Relaxed point defects in Au6Si3Sn7P12 (R3)

Each is one defect in a periodic cell, named by the atoms that it adds and removes. Nearby atoms may have rearranged, and its site needn't be the most stable one. Unless it was free, the lattice is the bulk crystal's, which may come from another functional.

One interstitial Sn atom (Au12P24Si6Sn15, charge -2), relaxed in r2SCAN+rVV10:
57
Lattice="-7.4661 -4.3105 6.0745 0 8.6211 6.0745 -7.4661 4.3105 -6.0745" pbc="T T T"
Au -7.281 5.805 -4.746
Au -8.898 3.416 -4.515
P -5.775 3.124 -2.168
P -7.186 6.141 -2.231
P -9.126 3.487 -2.098
Sn -9.397 1.103 -1.491
Si -11.123 4.241 -1.485
Sn -9.123 7.51 -1.471
Au -7.525 11.177 -0.847
Sn -7.325 4.299 -0.27
P -5.636 7.659 0.705
P -5.412 1.038 0.761
P -11.214 4.145 0.757
P -3.454 4.128 0.926
P -9.412 1.106 0.989
P -9.322 7.492 0.998
Sn -2.844 1.592 1.133
Sn -11.907 1.625 1.318
Sn -7.537 9.293 1.369
Si -13.127 4.973 1.537
Au -5.247 5.51 1.489
Si -3.888 8.809 1.508
Au -6.101 11.823 1.466
Au -7.356 2.066 1.58
Au -9.366 5.238 1.791
Au -7.206 4.391 3.058
P -3.623 1.951 3.666
P -11.489 8.606 3.723
P -8.997 -1.301 3.798
P -5.396 -1.184 3.765
P -11.093 2.302 3.755
P -13.208 5.25 3.76
P -7.35 8.461 3.835
P -3.701 8.714 3.757
P -1.697 5.62 3.943
Sn -4.257 6.202 4.167
Sn -7.237 0.561 4.29
Sn -10.837 6.201 4.253
Sn -11.064 -0.099 4.527
Si -12.99 3.175 4.54
Au -9.441 3.865 4.499
Si -5.57 9.623 4.586
Sn -5.493 3.336 4.707
Au -8.807 -3.48 4.924
Au -8.011 6.402 4.886
Au -13.386 9.296 5.005
P -7.302 -0.522 6.726
P -3.385 6.798 6.686
P -11.547 6.544 6.769
P -9.408 3.685 6.871
P -6.54 5.874 6.863
P -6.347 2.642 7.078
Sn -4.156 4.402 7.171
Sn -9.145 7.235 7.325
Sn -8.907 1.273 7.51
Si -5.255 7.533 7.593
Sn -7.56 4.332 8.668

One interstitial Sn atom (Au12P24Si6Sn15, charge -4), loosely relaxed in r2SCAN+rVV10:
57
Lattice="-7.4661 -4.3105 6.0745 0 8.6211 6.0745 -7.4661 4.3105 -6.0745" pbc="T T T"
Au -8.982 3.445 -4.808
Au -7.367 5.862 -4.83
P -5.811 3.245 -2.276
P -9.278 3.604 -2.342
P -7.294 6.279 -2.236
Sn -9.452 1.245 -1.568
Si -5.521 1.165 -1.617
Au -7.439 11.082 -1.031
Sn -7.474 4.312 -0.365
P -11.492 4.197 0.541
P -5.424 1.151 0.633
P -5.595 7.766 0.578
P -9.367 1.354 0.91
P -3.495 4.322 0.904
P -9.26 7.448 0.968
Sn -12.02 1.669 1.156
Sn -2.921 1.763 1.194
Sn -7.519 9.368 1.213
Au -5.461 5.549 1.409
Au -6.08 11.87 1.364
Si -5.399 -0.938 1.502
Au -9.563 5.026 1.547
Au -7.266 2.036 1.81
Sn -7.367 4.711 2.971
P -3.938 2.118 3.633
P -11.264 2.356 3.588
P -3.745 8.639 3.617
P -5.453 -1.301 3.679
P -13.069 5.499 3.712
P -7.341 8.764 3.714
P -9.251 -1.388 3.948
P -11.447 8.437 3.946
P -1.896 5.668 3.992
Au -8.943 2.666 4.088
Sn -10.285 5.906 4.223
Sn -4.504 6.158 4.18
Si -3.813 0.02 4.394
Au -6.157 2.711 4.352
Si -13.073 3.383 4.422
Sn -11.202 0.06 4.542
Sn -7.37 0.252 4.465
Sn -1.888 3.26 4.538
Au -7.402 6.634 4.701
Au -1.441 9.294 4.834
Au -13.54 9.321 4.878
P -9.482 3.885 6.305
P -11.443 6.652 6.646
P -3.622 6.739 6.646
P -5.875 3.057 6.691
P -7.414 -0.356 6.951
P -7.148 6.447 7.025
Si -11.266 4.566 7.395
Si -5.735 0.982 7.544
Sn -9.02 1.52 7.549
Sn -3.898 4.391 7.521
Sn -9.309 7.562 7.562
Sn -7.63 4.174 8.323

One interstitial Sn atom (Au12P24Si6Sn15, charge +3, atomic moments summing to 0.6 μB), loosely relaxed in r2SCAN+rVV10:
57
Lattice="-7.4661 -4.3105 6.0745 0 8.6211 6.0745 -7.4661 4.3105 -6.0745" pbc="T T T"
P -9.304 3.556 -2.358
P -5.838 3.104 -2.326
P -7.224 6.283 -2.128
Sn -9.321 1.187 -1.508
Sn -3.825 4.363 -1.537
Sn -9.31 7.532 -1.537
Au -7.37 10.652 -1.032
Sn -7.487 4.201 -0.56
P -5.581 1.153 0.725
P -11.166 4.329 0.735
P -5.54 7.402 0.72
P -3.9 4.128 0.938
P -9.225 7.312 0.942
P -9.309 1.379 0.956
Sn -2.999 1.677 1.197
Sn -11.887 1.86 1.225
Si -5.581 -0.976 1.436
Sn -7.421 9.019 1.362
Au -9.008 11.49 1.357
Au -6.142 11.474 1.395
Sn -9.333 -1.049 1.479
Si -12.992 5.437 1.491
Au -14.804 2.343 1.661
Au -7.388 2.578 1.852
Au -8.925 5.09 1.85
Au -5.951 5.128 1.854
P -5.592 -0.831 3.695
P -3.928 2.194 3.659
P -11.106 2.393 3.687
P -3.956 8.477 3.673
P -13.004 5.407 3.773
P -7.38 8.403 3.836
P -9.146 -1.033 3.95
P -1.909 5.638 3.976
P -11.243 8.339 3.981
Sn -7.448 0.898 4.222
Au -6.003 3.399 4.299
Au -8.934 3.47 4.256
Sn -10.456 5.882 4.312
Au -7.384 5.986 4.337
Sn -4.502 5.984 4.27
Au -2.075 9.588 4.435
Au -5.42 -3.019 4.463
Si -3.737 0.154 4.531
Si -12.961 3.277 4.547
Si -5.666 9.637 4.551
Sn -7.461 -3.929 5.939
P -7.309 0.113 6.681
P -11.415 6.434 6.733
P -3.748 6.647 6.699
P -5.833 3.187 6.764
P -9.31 3.551 6.75
P -7.283 6.324 6.83
Si -11.277 4.334 7.504
Sn -9.37 1.205 7.577
Sn -3.801 4.317 7.595
Sn -7.486 4.322 8.522

One interstitial Sn atom (Au12P24Si6Sn15, charge +1, atomic moments summing to 0.6 μB), loosely relaxed in r2SCAN+rVV10:
57
Lattice="-7.4661 -4.3105 6.0745 0 8.6211 6.0745 -7.4661 4.3105 -6.0745" pbc="T T T"
P -9.312 3.532 -2.366
P -5.831 3.122 -2.32
P -7.232 6.349 -2.11
Sn -3.786 4.355 -1.55
Sn -9.367 1.171 -1.488
Au -7.364 10.616 -1.024
Sn -7.494 4.235 -0.584
P -5.556 1.174 0.699
P -11.164 4.329 0.731
P -5.526 7.398 0.707
P -3.856 4.114 0.926
P -9.317 1.386 0.973
P -9.252 7.303 0.959
Sn -2.924 1.648 1.187
Sn -11.931 1.852 1.212
Au -9.014 11.499 1.332
Si -5.567 -0.946 1.408
Sn -7.43 9.001 1.363
Au -6.155 11.457 1.42
Sn -9.322 -1.049 1.497
Si -12.982 5.457 1.492
Au -14.848 2.287 1.655
Au -7.36 2.567 1.837
Au -8.889 5.075 1.846
Au -5.916 5.113 1.833
P -5.529 -0.798 3.648
P -3.904 2.213 3.646
P -4.037 8.498 3.621
P -11.096 2.401 3.682
P -12.976 5.417 3.779
P -7.421 8.402 3.849
P -9.133 -1.138 3.978
P -1.907 5.666 3.959
P -11.322 8.357 4.024
Sn -7.449 0.844 4.242
Au -8.897 3.456 4.234
Au -5.985 3.375 4.295
Sn -10.415 5.909 4.295
Au -7.365 5.971 4.317
Sn -4.504 6.006 4.264
Au -5.537 -2.962 4.48
Si -3.714 0.183 4.523
Si -12.949 3.286 4.547
Au -2.125 9.442 4.515
Si -5.709 9.647 4.536
Sn -1.855 3.264 4.56
Sn -7.448 -3.949 5.944
P -7.287 0.1 6.722
P -9.31 3.586 6.732
P -11.419 6.458 6.723
P -3.744 6.636 6.702
P -5.846 3.203 6.772
P -7.269 6.326 6.833
Si -11.289 4.35 7.479
Sn -9.349 1.233 7.562
Sn -3.821 4.319 7.633
Sn -7.503 4.339 8.579

One interstitial Sn atom (Au12P24Si6Sn15, charge -3, atomic moments summing to 0.6 μB), loosely relaxed in r2SCAN+rVV10:
57
Lattice="-7.4661 -4.3105 6.0745 0 8.6211 6.0745 -7.4661 4.3105 -6.0745" pbc="T T T"
Au -8.97 3.441 -4.827
P -5.831 3.231 -2.292
P -9.273 3.589 -2.331
P -7.284 6.285 -2.279
Sn -9.419 1.219 -1.575
Si -5.533 1.154 -1.619
Sn -3.771 4.338 -1.503
Au -7.409 11.101 -1.095
Sn -7.475 4.339 -0.409
P -5.443 1.143 0.636
P -11.474 4.177 0.571
P -5.599 7.808 0.56
P -9.367 1.347 0.899
P -3.598 4.262 0.947
P -9.251 7.449 0.917
Au -14.828 1.552 1.215
Sn -12.007 1.641 1.179
Sn -2.931 1.711 1.212
Sn -7.541 9.397 1.177
Au -6.085 11.879 1.337
Au -5.481 5.631 1.425
Sn -9.31 -1.055 1.504
Si -5.403 -0.945 1.506
Au -9.567 5.063 1.586
Au -7.283 2.072 1.775
Sn -7.363 4.7 2.966
P -3.949 2.106 3.648
P -11.242 2.323 3.615
P -3.74 8.65 3.642
P -5.455 -1.279 3.693
P -13.041 5.483 3.706
P -7.33 8.742 3.66
P -11.422 8.436 3.925
P -9.244 -1.364 3.969
P -1.872 5.689 3.954
Au -8.936 2.683 4.095
Sn -10.348 5.928 4.243
Sn -4.478 6.168 4.191
Si -3.804 0.016 4.428
Au -6.156 2.731 4.376
Si -13.056 3.367 4.409
Sn -7.366 0.28 4.468
Sn -1.878 3.267 4.493
Au -7.382 6.648 4.72
Au -1.421 9.316 4.84
Au -13.497 9.342 4.868
P -9.481 3.847 6.362
P -5.888 3.058 6.718
P -11.443 6.642 6.676
P -3.617 6.738 6.664
P -7.413 -0.351 6.946
P -7.152 6.429 7.029
Si -11.268 4.563 7.429
Si -5.726 0.978 7.539
Sn -9.092 1.465 7.51
Sn -3.889 4.376 7.5
Sn -7.629 4.185 8.357

One interstitial Si atom (Au12P24Si7Sn14, charge +2), relaxed in r2SCAN+rVV10:
57
Lattice="-7.4661 -4.3105 6.0745 0 8.6211 6.0745 -7.4661 4.3105 -6.0745" pbc="T T T"
Au -7.425 6.046 -4.766
P -5.879 3.203 -2.328
P -9.344 3.591 -2.324
P -7.305 6.348 -2.256
Si -5.548 1.145 -1.534
Sn -9.381 1.213 -1.542
Sn -3.852 4.335 -1.49
Sn -9.354 7.565 -1.474
Au -1.443 0.835 -1.163
Sn -7.504 4.338 -0.534
P -11.48 4.212 0.626
P -5.546 1.127 0.741
P -5.584 7.728 0.701
P -9.427 1.321 0.931
P -3.931 4.172 0.99
P -9.155 7.438 1.007
Au -1.493 -0.759 1.248
Sn -12.016 1.708 1.218
Sn -3.039 1.706 1.306
Sn -7.465 9.442 1.25
Au -6.062 12.013 1.286
Si -5.537 -1.015 1.482
Au -9.474 4.991 1.566
Au -5.698 5.585 1.795
Au -7.407 2.198 1.86
Si -7.596 4.558 2.915
P -5.617 -1.147 3.734
P -3.996 2.171 3.743
P -11.266 2.339 3.663
P -7.312 8.671 3.729
P -13.056 5.488 3.764
P -3.682 8.716 3.788
P -9.257 -1.263 3.97
P -1.781 5.683 4.018
P -11.394 8.459 3.987
Sn -10.454 5.993 4.24
Au -9.059 2.972 4.297
Sn -4.294 6.244 4.326
Sn -7.494 0.515 4.367
Au -6.216 3.034 4.363
Au -7.129 6.369 4.422
Si -3.871 0.052 4.467
Si -13.069 3.359 4.51
Au -5.976 -3.431 4.859
Au -14.862 6.946 4.938
P -11.439 6.519 6.695
P -7.442 -0.164 6.845
P -5.849 3.128 6.762
P -9.335 3.579 6.752
P -7.246 6.335 6.82
P -3.628 6.728 6.799
Si -5.721 1.039 7.583
Sn -9.38 1.218 7.619
Sn -3.808 4.342 7.583
Si -11.23 4.484 7.576
Sn -9.337 7.527 7.551
Sn -7.484 4.286 8.498

One interstitial Si atom (Au12P24Si7Sn14, charge +4), loosely relaxed in r2SCAN+rVV10:
57
Lattice="-7.4661 -4.3105 6.0745 0 8.6211 6.0745 -7.4661 4.3105 -6.0745" pbc="T T T"
P -5.856 3.098 -2.445
P -9.382 3.555 -2.443
P -7.314 6.323 -2.374
Sn -9.321 1.223 -1.537
Sn -3.851 4.258 -1.537
Sn -7.508 4.298 -0.747
P -5.381 0.907 0.568
P -11.285 4.29 0.685
P -5.668 7.669 0.674
P -3.95 4.07 0.94
P -9.217 7.444 0.903
P -9.419 1.315 0.98
Au -6.117 11.944 1.144
Sn -2.889 1.55 1.202
Au -14.83 1.669 1.208
Sn -11.977 1.786 1.248
Sn -7.523 9.381 1.255
Sn -1.921 5.432 1.518
Au -9.034 5.155 1.63
Au -5.911 5.481 1.579
Au -5.982 2.736 1.9
Si -8.276 2.938 2.103
P -5.65 -1.172 3.739
P -4.053 2.108 3.687
P -11.229 2.334 3.733
P -7.388 8.467 3.696
P -3.741 8.524 3.711
P -13.092 5.45 3.767
P -9.223 -1.31 4.035
P -1.923 5.635 3.981
P -11.371 8.475 4.045
Au -7.509 6.017 4.224
Sn -4.525 6.061 4.223
Sn -7.493 0.569 4.33
Au -9.07 3.321 4.345
Sn -10.543 5.996 4.298
Si -5.584 9.615 4.406
Si -3.87 0.014 4.475
Sn -1.925 3.206 4.498
Si -13.102 3.319 4.487
Au -6.204 3.226 4.552
Au -1.496 9.329 4.79
P -9.392 3.478 6.743
P -7.29 6.273 6.723
P -11.422 6.489 6.747
P -3.703 6.612 6.681
P -7.392 -0.19 6.795
P -5.862 3.099 6.869
Au -1.489 7.646 7.181
Si -11.28 4.39 7.534
Si -5.563 7.485 7.538
Si -5.663 0.992 7.59
Sn -3.825 4.317 7.635
Sn -9.294 7.48 7.634
Sn -7.562 4.269 8.455
Au -7.421 2.544 10.837
Au -5.993 5.172 10.918

One interstitial Si atom (Au12P24Si7Sn14, charge -2), loosely relaxed in r2SCAN+rVV10:
57
Lattice="-7.4661 -4.3105 6.0745 0 8.6211 6.0745 -7.4661 4.3105 -6.0745" pbc="T T T"
Au -7.263 6.244 -4.424
P -9.345 3.768 -2.42
P -5.875 3.109 -2.301
P -7.127 6.479 -2.09
Au -12.963 1.149 -1.552
Sn -9.018 1.392 -1.551
Au -7.406 10.967 -1.051
Sn -7.494 4.329 -0.582
P -5.634 1.162 0.667
P -11.205 4.362 0.668
P -5.47 7.527 0.663
P -9.269 1.379 0.928
P -3.972 4.255 0.873
P -9.195 7.34 0.89
Sn -11.863 1.842 1.13
Au -1.745 -0.815 1.222
Sn -3.084 1.769 1.183
Sn -7.384 9.152 1.248
Si -5.576 -0.959 1.377
Au -6.33 11.792 1.429
Au -8.936 5.109 1.841
Au -6.029 5.137 1.859
Au -7.434 2.547 1.996
P -5.552 -0.917 3.64
P -11.083 2.493 3.621
P -3.917 8.523 3.646
P -3.99 2.281 3.658
P -13.004 5.568 3.728
P -7.333 8.347 3.732
P -11.013 8.609 3.904
P -9.192 -1.213 3.973
P -1.855 5.666 3.956
Au -7.34 5.949 4.245
Sn -4.506 5.964 4.21
Sn -7.457 0.713 4.301
Au -9.011 3.577 4.298
Sn -10.471 6.076 4.282
Sn -11.288 0.116 4.434
Au -6.13 3.258 4.364
Si -3.796 0.217 4.461
Sn -1.848 3.248 4.504
Si -12.866 3.459 4.542
Si -5.681 9.615 4.492
Au -1.938 9.311 4.668
Si -7.34 -3.799 5.833
P -3.735 6.688 6.644
P -11.45 6.547 6.738
P -7.326 -0.071 6.784
P -5.817 3.195 6.783
P -9.272 3.619 6.766
P -7.26 6.325 6.759
Si -5.576 1.119 7.549
Sn -3.745 4.349 7.529
Si -11.246 4.434 7.491
Sn -9.307 7.572 7.537
Sn -9.36 1.238 7.551
Sn -7.431 4.361 8.616

One interstitial Si atom (Au12P24Si7Sn14, charge -4), relaxed in r2SCAN+rVV10:
57
Lattice="-7.4661 -4.3105 6.0745 0 8.6211 6.0745 -7.4661 4.3105 -6.0745" pbc="T T T"
Au -7.383 6.278 -4.452
P -5.905 3.155 -2.335
P -9.329 3.702 -2.279
P -7.142 6.416 -2.09
Sn -9.207 1.27 -1.625
Sn -9.309 7.51 -1.487
Au -7.298 10.975 -1.1
Sn -7.492 4.322 -0.466
P -5.632 1.261 0.652
P -11.315 4.264 0.652
P -5.438 7.502 0.664
P -9.348 1.343 0.85
P -3.987 4.392 0.914
P -9.164 7.147 0.982
Sn -12.011 1.722 1.066
Sn -3.128 1.911 1.184
Sn -7.419 9.071 1.227
Si -5.471 -0.842 1.415
Au -1.571 -0.437 1.403
Au -6.24 11.683 1.361
Au -7.482 2.446 1.903
Au -8.741 5.061 2.03
Au -5.917 5.11 2.113
P -5.588 -0.923 3.65
P -11.127 2.465 3.556
P -11.091 8.559 3.566
P -3.915 8.567 3.607
P -3.998 2.261 3.705
P -13.007 5.501 3.696
P -7.315 8.427 3.77
P -9.294 -1.226 3.968
P -1.771 5.636 4.023
Sn -10.479 6.089 4.175
Sn -7.535 0.666 4.294
Au -6.283 3.15 4.306
Au -9.093 3.485 4.363
Au -7.273 5.976 4.376
Sn -4.36 6.023 4.435
Au -12.942 9.71 4.445
Sn -11.342 0.146 4.466
Si -3.839 0.181 4.495
Si -12.896 3.4 4.529
Si -5.644 9.683 4.478
Au -1.881 9.277 4.588
Si -7.313 -3.837 5.808
P -5.873 3.127 6.737
P -11.419 6.56 6.664
P -7.426 -0.068 6.806
P -9.267 3.686 6.782
P -7.155 6.417 6.795
P -3.545 6.982 6.811
Sn -3.71 4.401 7.109
Si -5.637 1.067 7.515
Si -11.257 4.473 7.451
Sn -9.295 7.554 7.535
Sn -9.348 1.328 7.622
Sn -7.377 4.395 8.54

One interstitial Si atom (Au12P24Si7Sn14, charge +1, atomic moments summing to 0.6 μB), loosely relaxed in r2SCAN+rVV10:
57
Lattice="-7.4661 -4.3105 6.0745 0 8.6211 6.0745 -7.4661 4.3105 -6.0745" pbc="T T T"
P -9.351 3.593 -2.356
P -5.87 3.178 -2.339
P -7.308 6.342 -2.288
Si -5.566 1.117 -1.529
Sn -9.374 1.225 -1.535
Sn -3.846 4.316 -1.488
Au -13.438 0.872 -1.195
Sn -7.507 4.329 -0.555
P -11.439 4.231 0.642
P -5.591 7.736 0.665
P -5.555 1.137 0.753
P -9.39 1.34 0.942
P -3.833 4.103 0.976
P -9.178 7.409 0.987
Au -1.491 -0.82 1.215
Sn -11.989 1.726 1.214
Sn -3.005 1.642 1.299
Au -14.859 1.709 1.275
Sn -7.495 9.403 1.253
Au -6.078 11.978 1.268
Sn -9.355 -1.064 1.533
Si -5.52 -0.997 1.527
Au -5.639 5.538 1.546
Au -9.431 4.984 1.625
Au -7.391 2.255 1.914
Si -7.443 4.713 2.885
P -4.014 2.19 3.728
P -11.261 2.326 3.673
P -7.329 8.629 3.734
P -5.595 -1.131 3.767
P -13.048 5.487 3.765
P -3.718 8.657 3.783
P -9.244 -1.257 4.007
P -1.831 5.691 4.022
P -11.387 8.463 3.99
Au -9.114 3.177 4.212
Sn -10.434 5.994 4.269
Sn -4.422 6.17 4.273
Sn -7.478 0.556 4.359
Au -6.256 3.098 4.411
Si -3.853 0.076 4.481
Si -13.077 3.358 4.479
Sn -1.894 3.253 4.574
Au -7.316 6.373 4.604
Au -14.856 6.914 4.908
Au -1.474 9.429 4.894
P -9.34 3.567 6.73
P -11.429 6.516 6.718
P -7.408 -0.163 6.84
P -5.861 3.134 6.788
P -3.662 6.713 6.751
P -7.252 6.371 6.965
Si -5.695 1.043 7.588
Sn -9.344 1.211 7.621
Sn -3.814 4.347 7.584
Si -11.232 4.466 7.571
Sn -7.516 4.271 8.53

One interstitial Si atom (Au12P24Si7Sn14, charge +3, atomic moments summing to 0.6 μB), loosely relaxed in r2SCAN+rVV10:
57
Lattice="-7.4661 -4.3105 6.0745 0 8.6211 6.0745 -7.4661 4.3105 -6.0745" pbc="T T T"
P -5.856 3.099 -2.45
P -9.373 3.562 -2.422
P -7.311 6.315 -2.387
Sn -9.316 1.231 -1.511
Sn -3.846 4.256 -1.546
Sn -7.492 4.321 -0.71
P -5.389 0.906 0.573
P -11.327 4.278 0.676
P -5.671 7.673 0.669
P -3.941 4.049 0.923
P -9.217 7.451 0.896
P -9.412 1.336 1.009
Au -6.114 11.931 1.134
Sn -2.892 1.548 1.21
Au -14.851 1.634 1.194
Sn -11.984 1.785 1.255
Sn -7.526 9.385 1.266
Sn -1.927 5.424 1.513
Au -9.074 5.182 1.625
Au -5.89 5.511 1.624
Au -6.003 2.775 1.849
Si -8.293 2.99 2.122
P -5.636 -1.202 3.729
P -4.05 2.102 3.676
P -11.228 2.342 3.741
P -7.392 8.472 3.709
P -3.747 8.527 3.708
P -13.088 5.451 3.756
P -9.215 -1.313 4.036
P -1.917 5.628 3.977
P -11.354 8.465 4.041
Au -7.45 6.02 4.226
Sn -4.516 6.057 4.217
Sn -7.466 0.56 4.339
Sn -10.524 5.981 4.285
Au -9.062 3.319 4.37
Si -5.585 9.62 4.408
Si -3.881 0.007 4.473
Sn -1.919 3.196 4.491
Si -13.108 3.32 4.481
Au -6.188 3.256 4.524
Au -1.493 9.331 4.797
P -7.305 6.28 6.736
P -11.414 6.489 6.738
P -3.71 6.603 6.68
P -7.414 -0.218 6.803
P -5.871 3.092 6.846
P -9.399 3.479 6.754
Au -1.498 7.641 7.18
Si -11.284 4.396 7.534
Si -5.569 7.476 7.537
Si -5.693 0.98 7.577
Sn -3.832 4.306 7.629
Sn -9.296 7.494 7.642
Sn -7.555 4.27 8.455
Au -7.421 2.545 10.832
Au -5.972 5.146 10.915

One interstitial Si atom (Au12P24Si7Sn14, charge -3, atomic moments summing to 0.6 μB), loosely relaxed in r2SCAN+rVV10:
57
Lattice="-7.4661 -4.3105 6.0745 0 8.6211 6.0745 -7.4661 4.3105 -6.0745" pbc="T T T"
Au -7.269 6.236 -4.431
P -9.363 3.793 -2.45
P -5.881 3.101 -2.331
P -7.124 6.467 -2.09
Au -12.963 1.181 -1.559
Sn -8.997 1.421 -1.548
Au -7.394 10.941 -1.043
Sn -7.506 4.3 -0.592
P -11.217 4.359 0.643
P -5.624 1.171 0.656
P -5.458 7.496 0.653
P -9.271 1.375 0.937
P -4.002 4.289 0.871
P -9.205 7.314 0.896
Sn -11.879 1.837 1.114
Au -1.719 -0.77 1.212
Sn -3.067 1.805 1.16
Sn -7.374 9.11 1.258
Si -5.559 -0.946 1.369
Au -6.295 11.727 1.395
Sn -9.3 -1.051 1.485
Au -8.941 5.096 1.87
Au -6.057 5.118 1.885
Au -7.446 2.532 2.032
P -5.559 -0.897 3.621
P -3.989 2.302 3.644
P -11.086 2.504 3.602
P -3.916 8.529 3.633
P -13.008 5.565 3.722
P -7.337 8.33 3.753
P -10.997 8.639 3.908
P -9.23 -1.207 3.993
P -1.842 5.657 3.959
Sn -4.495 5.977 4.22
Sn -7.48 0.711 4.305
Au -9.023 3.566 4.322
Au -7.342 5.937 4.27
Sn -10.475 6.101 4.278
Sn -11.314 0.133 4.425
Si -3.807 0.234 4.438
Au -6.138 3.244 4.381
Sn -1.841 3.239 4.507
Si -12.87 3.456 4.534
Si -5.679 9.615 4.482
Au -1.929 9.3 4.661
Si -7.323 -3.838 5.836
P -3.708 6.705 6.648
P -11.435 6.542 6.743
P -7.339 -0.062 6.793
P -5.809 3.198 6.79
P -9.265 3.63 6.778
P -7.247 6.326 6.784
Si -5.583 1.115 7.543
Si -11.249 4.426 7.481
Sn -3.737 4.365 7.534
Sn -9.367 1.247 7.552
Sn -7.422 4.357 8.642

One interstitial P atom (Au12P25Si6Sn14, charge +1), loosely relaxed in r2SCAN+rVV10:
57
Lattice="-7.4661 -4.3105 6.0745 0 8.6211 6.0745 -7.4661 4.3105 -6.0745" pbc="T T T"
Au -7.326 6.185 -4.445
P -5.813 3.162 -2.337
P -9.275 3.614 -2.269
P -7.201 6.428 -2.136
Sn -9.277 1.218 -1.51
Au -7.515 10.912 -0.952
Sn -7.418 4.336 -0.56
P -5.581 1.201 0.678
P -11.164 4.359 0.728
P -5.514 7.52 0.696
P -3.858 4.196 0.894
P -9.184 7.4 0.927
P -9.269 1.386 0.959
Sn -3.021 1.716 1.215
Sn -11.863 1.864 1.166
Sn -7.39 9.198 1.259
Au -1.867 -0.954 1.449
Si -5.574 -0.935 1.355
Au -6.397 11.817 1.441
Si -13.028 5.414 1.494
Au -8.923 5.159 1.816
Au -5.908 5.183 1.809
Au -7.396 2.632 1.858
P -5.505 -0.855 3.612
P -11.097 2.447 3.643
P -3.879 8.588 3.646
P -3.928 2.246 3.665
P -7.342 8.487 3.743
P -13.053 5.516 3.774
P -1.877 5.673 3.926
P -11.243 8.471 3.945
P -9.139 -1.187 3.965
Au -8.972 3.577 4.224
Au -7.339 6.039 4.234
Sn -4.474 6.081 4.158
Sn -7.424 0.769 4.264
Au -6.085 3.348 4.27
Sn -10.493 6.003 4.292
Au -5.592 -3.013 4.47
Sn -11.221 0.083 4.486
Si -3.735 0.203 4.529
Sn -1.849 3.28 4.537
Si -12.934 3.378 4.534
Si -5.635 9.689 4.51
Au -1.912 9.288 4.671
P -7.319 -3.853 5.804
P -3.764 6.653 6.61
P -7.287 -0.087 6.745
P -5.82 3.169 6.721
P -9.289 3.612 6.702
P -7.264 6.361 6.73
P -11.458 6.55 6.732
Sn -9.281 1.233 7.522
Si -11.244 4.435 7.474
Sn -9.308 7.565 7.548
Sn -3.795 4.333 7.56
Sn -7.44 4.375 8.466

One interstitial P atom (Au12P25Si6Sn14, charge +3), relaxed in r2SCAN+rVV10:
57
Lattice="-7.4661 -4.3105 6.0745 0 8.6211 6.0745 -7.4661 4.3105 -6.0745" pbc="T T T"
P -9.361 3.498 -2.404
P -5.822 3.13 -2.338
P -7.282 6.374 -2.341
Sn -9.271 1.15 -1.51
Sn -3.816 4.299 -1.464
Sn -9.337 7.537 -1.483
Au -1.499 0.852 -1.164
Au -7.467 11.275 -1.126
Sn -7.493 4.319 -0.803
P -5.557 1.116 0.731
P -11.274 4.261 0.667
P -5.601 7.566 0.72
P -9.303 1.337 0.964
P -3.951 4.21 1.019
P -9.141 7.473 0.989
Au -1.55 -0.645 1.249
Sn -11.91 1.763 1.194
Sn -3.061 1.752 1.245
Sn -7.407 9.383 1.235
Au -14.803 1.756 1.276
Au -8.978 4.957 1.328
Au -6.137 11.997 1.27
Si -5.533 -1.004 1.511
Si -3.774 8.663 1.526
Au -7.264 2.557 1.64
Au -6.045 5.241 1.625
P -3.944 2.138 3.711
P -11.202 2.282 3.665
P -8.892 5.121 3.663
P -7.275 8.513 3.696
P -5.602 -1.08 3.756
P -13.211 5.393 3.754
P -3.694 8.706 3.8
P -9.202 -1.244 3.975
P -1.831 5.636 3.994
P -11.432 8.656 3.962
Au -8.858 2.828 4.135
Au -6.092 3.05 4.307
Au -6.887 6.047 4.347
Sn -7.467 0.571 4.391
Sn -4.269 6.268 4.363
Si -3.81 0.048 4.494
Si -13.015 3.27 4.533
Sn -10.95 6.247 4.455
Si -5.587 9.687 4.552
Au -6.005 -3.367 4.913
P -7.368 -0.125 6.839
P -5.854 3.137 6.782
P -9.297 3.595 6.773
P -7.188 6.305 6.843
P -3.624 6.736 6.815
P -11.462 6.49 6.918
Sn -3.806 4.343 7.547
Si -5.605 1.048 7.55
Sn -9.36 1.232 7.588
Sn -9.246 7.526 7.57
Sn -7.49 4.302 8.537

One interstitial P atom (Au12P25Si6Sn14, charge -1), loosely relaxed in r2SCAN+rVV10:
57
Lattice="-7.4661 -4.3105 6.0745 0 8.6211 6.0745 -7.4661 4.3105 -6.0745" pbc="T T T"
P -5.84 3.091 -2.408
P -9.311 3.559 -2.319
P -7.204 6.34 -2.176
Sn -3.815 4.33 -1.584
Sn -9.31 1.171 -1.534
Sn -9.285 7.532 -1.516
Au -7.317 10.759 -1.162
Sn -7.449 4.241 -0.583
P -5.604 1.168 0.683
P -11.174 4.301 0.721
P -5.489 7.403 0.706
P -9.299 1.34 0.943
P -3.956 4.238 0.922
P -9.212 7.31 0.96
Sn -11.93 1.808 1.166
Sn -3.058 1.788 1.217
Sn -7.379 9.051 1.29
Au -6.286 11.52 1.322
Si -5.54 -0.961 1.385
Au -1.734 -0.73 1.37
Au -14.862 2.079 1.519
Si -13.002 5.413 1.487
Au -7.438 2.536 1.95
Au -8.927 5.078 1.877
Au -6.024 5.121 1.908
P -5.538 -0.848 3.633
P -11.102 2.371 3.641
P -3.926 2.22 3.702
P -3.895 8.521 3.68
P -12.958 5.406 3.758
P -7.36 8.404 3.793
P -9.186 -1.234 4.002
P -1.863 5.629 3.999
P -11.31 8.438 4.006
Sn -7.484 0.748 4.276
Au -6.134 3.261 4.319
Au -9 3.466 4.299
Sn -10.437 5.98 4.306
Au -7.382 5.968 4.285
Sn -4.475 6.002 4.287
Au -5.688 -2.987 4.536
Si -3.74 0.163 4.525
Si -12.936 3.277 4.537
Si -5.65 9.642 4.51
Au -1.902 9.241 4.701
P -7.335 -4.032 5.947
P -3.671 6.681 6.71
P -7.324 0.013 6.779
P -5.786 3.176 6.766
P -9.279 3.582 6.766
P -7.235 6.325 6.786
P -11.425 6.465 6.754
Si -11.249 4.359 7.511
Sn -9.352 1.23 7.597
Sn -3.768 4.356 7.619
Sn -9.3 7.528 7.583
Sn -7.438 4.342 8.558
